Relaxed structures from a DFT study of the aqueous oxidation of the Ge-Ge bond of GeH3-GeH3 (a cluster model of germanium) by peracetic acid; 3 further explicit waters, one-step oxidation

They can include metastable forms and fragments. Learned potentials proposed many of the starting structures.

The reactants' complex (2 C, 2 Ge, 16 H and 6 O atoms, singlet), relaxed in B3LYP-D4 in a continuum of water:
26
pbc="F F F"
Ge 0.434 2.936 0.512
Ge -0.209 1.086 1.955
O -0.072 -0.759 -2.357
O 1.045 -0.093 -1.763
C 1.735 -0.876 -0.907
C 2.92 -0.144 -0.357
O 1.416 -2.015 -0.63
O -1.142 -3.149 -0.314
O -2.931 -1.25 0.504
O -2.13 0.508 -1.392
H 0.114 4.277 1.205
H 1.941 2.904 0.196
H -0.34 2.898 -0.822
H 0.599 1.137 3.269
H -1.707 1.182 2.311
H 0.036 -0.278 1.29
H -0.274 -2.729 -0.5
H 3.798 -0.804 -0.418
H 2.72 0.068 0.704
H 3.107 0.797 -0.886
H -2.277 -1.962 0.288
H -0.947 -3.848 0.329
H -2.67 -0.922 1.378
H -2.458 -0.066 -0.649
H -0.856 -0.238 -1.968
H -1.852 1.34 -0.977

The products' complex (2 C, 2 Ge, 16 H and 6 O atoms, singlet), relaxed in B3LYP-D4 in a continuum of water:
26
pbc="F F F"
Ge -2.96 0.812 1.705
Ge 0.256 1.221 2.064
O -1.22 0.56 1.208
O 1.776 -1.4 -0.915
C 2.373 -0.34 -1.1
C 3.865 -0.205 -0.983
O 1.763 0.787 -1.408
O -0.688 -1.998 0.266
O -1.958 -1.62 -2.136
O -0.815 0.843 -1.496
H -3.069 0.422 3.187
H -3.744 -0.124 0.777
H -3.295 2.295 1.472
H 1.347 0.17 1.829
H 0.584 2.569 1.405
H -0.118 1.374 3.547
H -1.025 0.8 -0.531
H 4.269 0.325 -1.858
H 4.335 -1.189 -0.879
H 4.091 0.406 -0.094
H 0.183 -1.811 -0.144
H -0.928 -1.137 0.681
H -2.921 -1.617 -2.033
H -1.603 -1.88 -1.248
H 0.742 0.705 -1.458
H -1.238 0.031 -1.861

A reactant or product on its own (2 Ge, 6 H and 1 O atoms, singlet), relaxed in B3LYP-D4 in a continuum of water:
9
pbc="F F F"
Ge -0.829 1.136 -0.803
O 0.146 -0.391 -0.744
Ge 0.841 -1.17 0.738
H -0.035 2.241 -0.08
H -2.178 0.873 -0.106
H -0.999 1.428 -2.3
H 1.743 -0.14 1.444
H -0.325 -1.605 1.646
H 1.637 -2.371 0.205
